Relaxed structures: amorphous As23Ge14S40Te23

A learned potential made each cell by melting and quenching, and DFT then relaxed it at 0 K.

A cell of the glass, with its volume free (As22Ge14S39Te22), relaxed in r2SCAN+rVV10:
97
Lattice="14.1566 0 0 0 14.1566 0 0 0 14.1566" pbc="T T T"
Te 2.752 5.486 0.037
S 0.6 0.187 0.143
Te 4.821 1.782 0.102
Ge 7.737 11.074 0.079
S 11.102 5.984 0.404
As 1.269 3.348 0.51
S 11.815 2.38 0.91
As 13.634 12.578 0.986
Ge 9.013 5.919 1.269
Te 4.272 13.438 1.34
As 5.435 7.446 1.526
S 8.461 3.788 1.731
Ge 12.136 4.438 1.687
S 0.115 5.003 1.726
S 11.738 10.043 1.995
S 1.068 8.906 2.108
S 11.768 13.24 2.179
As 5.123 3.212 2.282
S 7.532 11.172 2.304
As 13.062 8.227 2.417
Ge 5.845 9.644 2.607
Ge 11.919 1.178 2.799
S 3.927 10.973 2.776
S 8.794 7.198 3.055
S 3.103 2.686 3.245
As 6.681 6.412 3.428
S 6.383 1.743 3.502
Ge 1.933 10.281 3.636
Ge 9.549 3.463 3.666
S 2.932 6.321 3.748
S 11.426 4.653 3.791
S 9.992 1.289 3.923
S 13.765 1.697 3.955
S 0.764 12.162 4.05
Ge 3.225 4.32 4.705
Te 6.007 8.472 4.919
Te 12.575 8.494 5.003
Te 4.206 13.221 5.313
Ge 6.646 2.913 5.366
S 8.516 4.139 5.516
As 13.886 6.25 5.473
Ge 1.981 7.261 5.579
S 2.259 9.477 5.685
S 5.156 4.53 5.819
Te 9.723 10.406 5.896
Ge 13.277 0.966 6.026
S 12.27 13.12 6.049
S 1.545 3.894 6.125
As 13.952 11.623 6.081
Te 8.13 12.675 6.234
Te 5.716 11.355 6.631
As 4.44 1.084 6.994
S 11.921 2.42 7.021
S 1.116 0.81 7.062
S 6.691 1.469 7.058
S 3.199 6.892 7.425
Te 8.139 8.842 7.502
As 1.372 12.84 7.697
Ge 13.408 6.428 7.909
Ge 2.316 4.933 7.967
S 11.275 5.832 8.24
Te 13.865 8.926 8.357
As 10.029 14.021 8.566
S 4.027 3.864 8.866
As 11.922 1.594 9.173
S 0.493 5.046 9.231
Te 4.364 13.763 9.172
As 13.952 13.055 9.657
Te 7.353 5.401 9.821
Te 10.662 11.779 9.853
S 10.329 2.975 9.963
Te 2.854 10.304 10.05
S 8.412 0.394 10.101
As 8.389 9.379 10.066
Te 6.182 7.879 10.227
As 11.503 4.862 10.273
S 6.942 11.146 10.272
S 1.051 0.424 10.839
As 3.216 3.138 10.865
As 13.233 9.376 10.854
Te 5.241 1.457 10.959
Ge 8.481 12.55 11.091
As 0.643 11.293 11.17
Te 9.445 5.917 11.543
Te 4.691 4.813 12.31
As 2.97 8.983 12.303
As 13.686 1.034 12.442
Te 0.565 7.845 12.374
S 0.25 3.211 12.625
Te 12.148 12.117 13.007
As 4.344 12.039 13.216
S 8.203 13.057 13.283
S 9.259 9.542 13.515
S 5.779 10.239 13.564
Te 7.108 6.775 13.828
S 2.583 10.733 13.757
As 11.483 9.7 13.921

A cell of the glass, with its volume free (As24Ge14S41Te24), relaxed in r2SCAN+rVV10:
103
Lattice="14.4915 0 0 0 14.4915 0 0 0 14.4915" pbc="T T T"
Ge 6.194 11.018 0.31
Te 11.265 13.997 0.253
S 7.117 8.977 0.451
As 14.27 12.351 0.484
S 1.627 11.093 0.605
As 1.736 6.797 0.734
Te 3.011 4.432 0.829
S 8.541 1.595 1.015
Ge 6.825 3.021 1.105
S 7.784 12.414 1.088
Ge 3.205 12.561 1.11
As 7.612 5.263 1.656
S 14.298 5.99 1.84
As 11.502 10.286 1.783
S 4.775 11.261 2.035
As 5.384 6.246 2.135
As 0.204 13.909 2.431
S 2.422 14.185 2.454
S 5.355 2.095 2.567
Te 11.27 12.814 2.736
S 12.686 3.375 2.821
As 9.597 10.042 3.302
S 11.861 1.622 3.443
As 3.226 4.39 3.52
Te 6.186 8.331 3.535
As 9.571 7.592 3.726
Te 8.32 4.417 4.011
S 2.248 6.403 3.964
S 1.657 2.859 4.154
Ge 6.742 2.372 4.28
As 14.237 4.056 4.434
Te 12.045 7.002 4.405
As 0.163 12.257 4.392
S 2.228 11.402 4.508
Te 13.451 9.736 4.619
S 7.963 0.577 4.83
As 11.001 10.542 5.307
As 11.34 2.436 5.49
S 5.679 7.057 5.546
As 3.206 13.093 5.711
Ge 3.482 6.941 5.763
Te 7.294 11.528 5.816
As 10.348 8.169 6.028
S 13.512 2.732 6.1
S 5.58 2.411 6.201
Te 0.835 14.121 6.249
S 11.232 0.416 6.532
S 2.241 8.626 6.576
As 7.121 0.917 6.941
S 14.191 5.976 7.11
S 3.155 5.481 7.446
As 6.736 9.763 7.659
Te 2.62 1.725 7.9
S 8.533 2.534 7.86
S 10.828 5.314 7.856
Ge 1.524 6.954 7.891
Te 3.761 11.777 7.951
S 12.733 11.885 8.127
As 0.385 11.158 8.225
As 6.358 12.136 8.186
Ge 10.226 1.174 8.368
Ge 12.62 6.412 8.624
S 8.786 9.528 8.652
S 12.251 8.588 8.751
Te 6.386 6.214 9.066
S 9.613 13.739 9.308
Te 4.452 0.469 9.598
Ge 14.214 9.235 9.698
S 11.647 2.163 9.775
Te 1.001 2.828 9.792
Ge 10.957 4.332 9.904
Te 5.257 3.097 10.043
S 1.251 7.571 9.994
Ge 7.934 7.983 10.036
S 0.84 12.545 9.981
As 13.128 13.05 10.078
S 12.858 5.356 10.584
As 8.928 4.987 11.179
S 9.637 7.128 11.213
S 6.367 9.096 11.238
Te 3.05 4.114 11.286
As 4.989 7.244 11.319
As 10.064 14.273 11.477
S 12.236 11.544 11.563
S 8.701 1.593 11.837
S 8.717 12.541 12.046
Te 13.833 9.849 12.189
Te 5.119 11.664 12.52
S 6.176 6.033 12.871
Te 0.255 14.076 13.004
S 0.703 6.515 13.226
S 6.091 2.674 13.533
Te 13.127 3.013 13.508
Te 9.999 4.259 13.516
As 7.445 0.822 13.616
S 3.675 8.292 13.585
Te 4.22 13.97 13.704
Ge 9.466 12.234 14.128
Te 1.12 1.888 14.263
Ge 13.483 5.478 14.317
S 10.489 10.256 14.25
Te 11.15 6.587 14.353
Ge 5.456 7.456 14.481

A cell of the glass, with its volume free (As22Ge14S39Te22), relaxed in r2SCAN+rVV10:
97
Lattice="14.1474 0 0 0 14.1474 0 0 0 14.1474" pbc="T T T"
S 1.601 10.764 0.168
Ge 6.391 12.315 0.151
S 13.101 8.431 0.284
S 1.878 2.538 0.616
As 1.193 8.561 0.663
S 5.575 1.663 0.797
S 6.737 5.315 0.784
Ge 13.835 11.8 0.788
Te 9.18 9.311 1.308
S 0.133 13.943 1.26
As 4.664 9.333 1.68
Ge 3.626 1.939 1.9
Ge 6.249 3.461 1.957
S 6.096 12.51 2.354
As 6.889 8.433 2.476
As 4.027 11.614 2.567
Te 11.184 0.678 2.737
S 4.221 3.906 2.854
S 11.862 5.156 2.876
S 0.922 5.472 2.904
Te 12.611 11.106 2.936
As 8.588 0.565 2.984
As 13.654 3.725 2.983
As 13.22 6.92 3.211
S 2.85 0.455 3.31
Te 3.964 7.503 3.42
Te 8.266 3.1 3.532
Te 10.537 8.559 3.652
Te 0.926 9.92 4.105
S 7.11 9.817 4.228
Te 8.851 6.592 4.706
Ge 11.488 13.812 5.107
As 8.139 13.51 5.229
Te 4.425 0.454 5.298
Te 4.355 11.725 5.284
S 9.948 12.19 5.281
As 10.967 3.457 5.58
Te 13.6 3.342 5.672
Te 3.298 8.854 5.696
As 6.959 8.234 5.804
Te 5.798 4.487 5.907
Te 2.941 4.734 5.901
Te 13.56 6.92 5.938
Te 13.864 13.18 5.865
As 13.386 9.731 6.088
Ge 10.655 1.3 6.684
S 8.473 0.859 6.902
As 11.114 7.041 7.109
S 7.869 9.766 7.198
Te 10.558 4.609 7.836
S 0.685 10.004 7.796
S 4.873 13.914 7.881
Ge 13.649 0.202 8.232
As 4.535 11.826 8.154
As 6.707 5.101 8.274
Te 2.341 5.724 8.345
S 11.629 1.066 8.699
Te 1.634 1.684 8.785
S 11.24 10.708 8.864
S 12.432 7.31 9.027
Te 5.397 7.296 9.075
Te 5.388 3.095 9.291
As 7.419 9.003 9.266
S 9.094 7.465 9.386
Ge 13.436 10.837 9.371
As 0.653 4.005 9.49
Ge 10.915 8.697 9.841
S 14.018 12.906 9.937
S 3.174 11.874 10.067
S 6.757 12.573 10.447
S 8.519 1.508 10.514
S 0.036 9.506 11.017
S 10.945 3.847 11.07
Ge 4.89 11.794 11.428
As 6.763 2.655 11.495
S 7.532 4.782 11.539
Te 2.075 3.934 11.704
S 13.305 6.166 11.87
As 8.403 11.958 11.856
Ge 10.016 2.068 12.047
S 10.657 8.928 12.022
S 5.355 9.688 12.064
As 13.398 2.037 12.375
S 11.582 0.571 12.513
Ge 12.663 9.683 12.627
Ge 11.753 4.889 12.836
S 2.074 7.566 12.94
As 7.156 10.221 13.244
As 0.838 5.67 13.313
S 12.354 11.781 13.263
S 4.522 13.008 13.273
As 1.14 0.713 13.605
Ge 8.42 4.657 13.597
S 8.265 13.356 13.66
S 10.153 6.033 13.913
S 9.012 2.556 14.02
S 12.812 3.378 14.12

A cell of the glass, with its volume free (As24Ge14S41Te24), relaxed in r2SCAN+rVV10:
103
Lattice="14.5448 0 0 0 14.5448 0 0 0 14.5448" pbc="T T T"
Te 14.306 1.327 0.34
Ge 3.575 4.761 0.447
As 13.72 4.811 0.417
S 10.181 5.49 0.536
Ge 6.569 2.962 0.601
Ge 3.476 9.233 0.576
As 6.755 14.021 0.796
S 7.533 7.462 1.03
S 11.494 10.324 1.067
S 1.599 8.323 1.277
S 2.595 3.017 1.391
S 5.499 1.232 1.489
Ge 6.156 10.908 1.746
S 14.313 12.272 1.681
S 4.091 6.17 2.1
Te 9.099 13.761 2.191
Ge 6.305 6.079 2.288
S 5.403 12.919 2.268
S 7.203 4.062 2.446
S 4.695 9.384 2.421
As 12.189 12.075 2.4
Te 10.36 2.364 2.647
As 10.56 5.009 2.681
As 13.038 4.851 2.814
Ge 8.081 8.276 3.046
S 7.969 10.506 2.975
Te 14.135 1.31 3.135
As 3.344 3.074 3.544
Te 13.554 7.361 3.468
S 10.197 8.121 3.692
Te 2.148 0.758 3.986
S 6.699 7.018 4.29
Te 2.551 11.334 4.258
S 1.896 4.558 4.437
Te 12.634 10.701 4.64
As 8.055 13.959 4.634
As 6.717 1.614 4.877
As 10.327 2.452 5.281
As 3.554 5.691 5.509
Te 2.132 7.91 5.469
As 9.986 6.967 5.653
As 4.076 9.668 5.681
Te 10.355 14.406 5.724
Ge 12.497 6.856 5.797
S 8.231 2.833 6.03
Te 13.577 12.825 6.092
Te 7.251 11.981 6.217
S 13.165 4.758 6.299
As 1.663 12.649 6.314
Te 5.176 0.771 6.786
As 9.898 9.111 6.975
Te 13.169 8.626 7.669
S 3.875 10.522 7.746
Te 3.246 4.461 7.806
Te 7.356 8.97 7.836
As 1.619 10.741 7.876
As 7.196 13.989 7.949
Te 5.86 4.675 8.499
Ge 12.823 4.673 8.512
S 10.556 4.867 8.709
S 11.031 8.352 8.768
Te 10.1 12.19 8.91
Te 1.482 14.478 8.979
S 13.272 2.675 9.378
S 5.92 12.854 9.451
Te 14.536 6.043 9.832
As 1.629 12.089 9.972
S 3.717 7.219 10.062
Te 12.125 13.551 10.205
Te 7.647 7.972 10.358
As 5.66 6.206 10.635
S 6.373 1.603 10.843
S 2.001 2.928 10.821
Ge 10.3 4.14 10.782
Te 13.712 11.405 10.775
S 10.154 1.908 11.066
As 14.421 3.641 11.141
As 8.754 11.372 11.061
S 4.532 10.465 11.154
Ge 6.484 13.965 11.299
As 1.58 0.761 11.499
S 8.197 4.616 11.477
Ge 3.537 8.569 11.811
Ge 8.15 2.43 11.898
S 13.974 0.897 11.982
S 11.716 5.204 12.122
S 8.495 13.444 12.107
S 1.326 8.764 12.174
S 10.489 10.575 12.285
S 4.768 13.706 12.722
Ge 4.759 11.515 13.105
S 2.203 5.461 13.343
S 4.621 7.97 13.666
S 5.405 4.255 13.758
Ge 1.075 7.333 13.898
As 11.517 4 14.048
S 8.337 2.041 14.108
S 6.668 10.828 14.105
S 13.464 6.961 14.249
Te 11.255 13.82 14.213
As 9.99 11.467 14.345
As 13.884 13.328 14.275
S 2.963 11.274 14.38

A cell of the glass, with its volume free (As22Ge14S39Te22), relaxed in r2SCAN+rVV10:
97
Lattice="14.1665 0 0 0 14.1665 0 0 0 14.1665" pbc="T T T"
S 3.956 2.359 0.056
Ge 6.186 2.141 0.369
S 2.276 6.308 0.553
Ge 0.445 11.223 0.607
Te 10.05 2.464 0.73
S 2.081 9.714 0.927
Te 8.963 9.163 1.021
S 6.48 0.063 1.251
Te 6.845 4.484 1.293
As 3.263 13.114 1.312
Te 10.71 6.928 1.358
Te 12.309 10.514 1.482
Ge 0.294 6.794 1.55
As 6.627 8.125 1.634
Te 5.722 10.649 1.646
S 1.125 12.957 1.872
S 13.275 4.979 1.984
Te 12.122 1.464 2.471
As 1.761 2.017 3.41
S 8.544 1.422 3.661
As 6.556 3.962 3.84
S 8.925 6.866 3.848
Te 0.826 8.058 3.755
Te 12.042 12.167 3.774
S 10.385 4.135 3.876
Te 7.927 12.003 4.054
S 1.716 4.094 4.226
As 6.92 8.048 4.161
As 13.617 4.348 4.273
Te 4.216 9.505 4.409
As 10.551 1.956 4.538
Te 5.202 6.058 4.595
Te 3.951 1.405 4.763
Te 11.217 9.705 4.794
As 4.424 12.132 4.876
Te 14.055 0.779 4.984
As 8.584 4.969 4.985
As 7.434 0.174 5.239
As 13.473 6.629 5.37
S 2.285 12.164 5.716
Te 9.003 10.594 6.158
Te 13.655 2.711 6.845
S 5.574 12.33 6.823
As 2.627 1.008 6.99
S 8.858 14.152 6.968
S 6.547 2.691 7.112
Te 4.045 8.828 7.091
Te 0.987 5.9 7.267
S 10.072 2.961 7.49
Ge 2.377 10.764 7.49
S 0.281 10.019 7.733
S 10.553 6.526 7.87
Ge 4.145 13.546 8.095
S 3.175 2.886 8.157
As 8.281 1.773 8.276
S 11.056 9.793 8.428
Ge 0.687 8.039 8.73
As 5.245 2.946 8.998
Ge 10.297 4.592 8.972
S 7.386 8.123 8.998
S 2.862 12.088 9.248
Ge 11.276 7.869 9.52
S 12.324 4.433 9.883
S 8.765 12.06 9.896
S 12.509 12.806 9.867
Te 5.512 0.529 9.959
As 6.179 9.681 10.083
Ge 10.867 11.29 10.074
S 8.456 4.64 10.245
As 3.907 6.868 10.176
S 0.113 1.525 10.378
S 13.314 7.736 10.351
S 2.265 8.379 10.369
Ge 8.181 6.836 10.639
S 10.546 1.468 11.102
Ge 12.435 2.638 11.194
S 10.106 7.661 11.417
As 1.832 2.246 11.48
S 3.35 5.161 11.616
As 7.912 10.797 11.597
As 5.143 8.276 11.852
Ge 12.861 12.309 12.023
S 11.375 10.619 12.139
S 6.243 12.229 12.243
S 6.763 6.808 12.358
S 0.741 11.57 12.535
S 7.239 1.7 12.578
As 1.437 5.761 12.678
Te 3.331 0.278 13.17
Ge 10.663 0.661 13.232
S 12.9 3.386 13.24
Ge 7.396 13.781 13.409
As 0.944 3.409 13.468
S 9.433 12.958 13.508
S 12.733 13.992 13.475
Te 12.831 7.779 13.873
As 3.675 10.946 14.115

A cell of the glass, with its volume free (As24Ge14S41Te24), relaxed in r2SCAN+rVV10:
103
Lattice="14.4459 0 0 0 14.4459 0 0 0 14.4459" pbc="T T T"
As 11.555 6.038 0.021
Te 10.155 0.019 0.738
S 1.672 7.78 0.841
S 10.886 10.602 0.844
S 4.52 11.149 1.043
As 2.294 10.924 1.611
As 12.546 0.319 1.698
Te 8.75 7.381 1.829
S 4.878 0.596 1.885
As 2.275 5.98 2.056
S 1.603 13.135 2.078
As 11.761 8.957 2.197
Te 5.522 6.964 2.294
S 1.528 2.178 2.398
S 13.746 9.894 2.648
Te 8.256 3.667 2.943
As 6.897 8.991 3.052
As 12.103 3.607 3.241
Ge 3.554 1.749 3.305
S 4.527 3.814 3.312
Te 7.802 12.34 3.269
S 0.442 5.607 3.39
As 3.329 7.632 3.555
Ge 5.812 13.962 3.619
Te 10.156 1.964 3.909
Te 12.419 13.124 3.872
S 10.492 9.427 4.034
Ge 0.541 12.936 4.034
Ge 0.872 3.523 4.084
Te 11.3 6.035 4.053
As 13.992 9.256 4.85
S 4.176 12.951 4.781
S 6.507 1.185 4.945
S 13.372 2.818 4.911
S 1.157 10.929 5.053
Te 7.995 5.2 5.203
S 6.813 8.616 5.316
Ge 4.003 4.506 5.372
S 1.152 0.026 5.547
As 3.371 0.517 5.517
As 9.042 13.12 5.485
S 3.456 6.662 5.579
As 11.764 10.304 5.683
S 2.142 3.322 5.933
As 6.363 10.693 6.151
Ge 11.876 6.258 6.554
As 7.146 14.223 6.638
Te 6.099 4.051 6.865
Te 11.166 0.311 7.262
S 13.967 5.883 7.383
Te 8.603 11.326 7.373
S 13.425 12.199 7.445
Te 10.919 8.471 7.457
Ge 1.248 11.407 7.54
S 10.824 4.552 7.62
S 0.771 9.098 7.59
Te 8.711 1.403 8.033
Te 5.004 9.715 8.254
S 13.982 2.569 8.606
Ge 12.809 4.441 8.624
Te 3.379 5.535 8.808
Ge 12.467 1.121 9.375
Te 4.046 2.865 9.395
As 14.038 8.818 9.495
Ge 13.058 12.202 9.611
Te 7.501 7.341 9.691
S 6.037 13.191 9.895
As 4.315 11.679 9.985
S 10.875 11.925 9.974
S 7.658 3.699 10.458
As 1.439 5.515 10.516
S 13.788 14.145 10.485
S 0.007 10.802 10.621
S 10.966 2.179 10.673
S 12.674 5.392 10.66
As 8.956 5.489 10.96
Te 2.073 2.172 11.127
Te 1.581 8.039 11.156
Te 5.495 6.426 11.407
S 4.866 10.322 11.769
Ge 12.133 3.638 11.901
As 8.304 11.364 11.931
Ge 5.855 13.918 12.016
As 10.821 11.398 12.227
S 5.739 1.664 12.358
As 7.825 2.552 12.398
Te 2.774 4.552 12.723
S 3.752 13.573 12.754
As 11.287 13.789 12.888
S 13.807 2.639 13.023
As 7.616 6.14 12.987
S 10.912 7.7 13.044
S 7.592 13.132 13.201
S 7.791 9.711 13.413
Ge 3.803 11.446 13.388
S 10.678 4.147 13.518
S 13.657 6.18 13.592
Te 3.527 7.428 13.641
S 7.098 4.16 13.886
S 1.683 10.896 13.857
As 0.327 4.312 14.218
Te 13.526 13.328 14.19
Ge 9.617 8.977 14.425
